Trigonal Sr2AuO2Br from first principles

Sr2AuO2Br was built from Ba2AuO2Br (R-3m; itself a constructed crystal) by replacing Ba by Sr.

Structure relaxed by r2SCAN in our DFT code. Also run on that structure: the hybrid HSE06 (VASP) and RPA@r2SCAN (VASP). Relaxed separately: PBEsol (VASP).

Computing times, on virtual CPUs of a shared AMD EPYC server
Method | k-points | One run
r2SCAN (our DFT code) | 6×6×6 | 32 s on 1 CPU
PBEsol (VASP) | 6×6×6 | not given
r2SCAN+D3(BJ)-ATM (our DFT code) | 6×6×6 | 16 s on 1 CPU
RS-DDH (our DFT code) | 4×4×4 | 44 s on 1 CPU
HSE06 (VASP) | 4×4×4 | not given
RPA@r2SCAN (VASP) | n/a | not given
One run is the wall time to compute the 6-atom cell from scratch, at fixed geometry with those k-points, plus any analysis of its bands, orbitals and charges, which differs between methods. One run of RS-DDH (our DFT code) leaves out the run for its permittivity. Semilocal runs correct the energies, forces and stresses of HSE06 (VASP) for a coarse k-mesh, and a single run's time leaves them out. The RPA's time for a cell covers about twenty starts of its program, on the primitive cell and several k-meshes, which count as one run.

The formation energy's elemental references include the Br2 molecule. The RPA's numerical error is about 5 meV per atom in a crystal with a clear gap and 15 in one without, or at times three times that, so it doesn't resolve smaller differences. The HSE06 k-mesh is coarse, which can put its gap about 0.05 eV off.

data_Sr2AuO2Br
_symmetry_space_group_name_H-M 'R-3m'
_symmetry_Int_Tables_number 166
_cell_length_a 4.072
_cell_length_b 4.072
_cell_length_c 29.068
_cell_angle_alpha 90
_cell_angle_beta 90
_cell_angle_gamma 120
loop_
_atom_site_label
_atom_site_fract_x
_atom_site_fract_y
_atom_site_fract_z
O1 0 0 0.069
Br1 0 0 0.5
Sr1 0 0 0.2451
Au1 0 0 0

Sr has 3 Br at 3.28 and 3 O at 2.42 Å.

Property | r2SCAN | HSE06 | PBEsol | RPA@r2SCAN
Band gap (eV) | 2.92 | 3.88 | 2.51 | n/a
Formation energy (eV/atom) | −2.253 | n/a | −2.092 | −2.245
Volume per atom (Å³) | 23.19 | n/a | 22.72 | n/a
Mean static permittivity | 7.9 | n/a | 8.4 | n/a
Bulk modulus (GPa) | n/a | n/a | 52 | n/a
Harmonic-mean electron mass (m_e) | 0.620 | 0.590 | 0.601 | n/a

In r2SCAN the gap is direct; the valence edge is mainly O p and Au d; the conduction edge is mainly Au p, Sr s and Sr d. BLYP in our DFT code disagrees on the volume per atom, giving 24.83 Å³.

At 0 K, r2SCAN finds no imaginary vibration at the zone centre.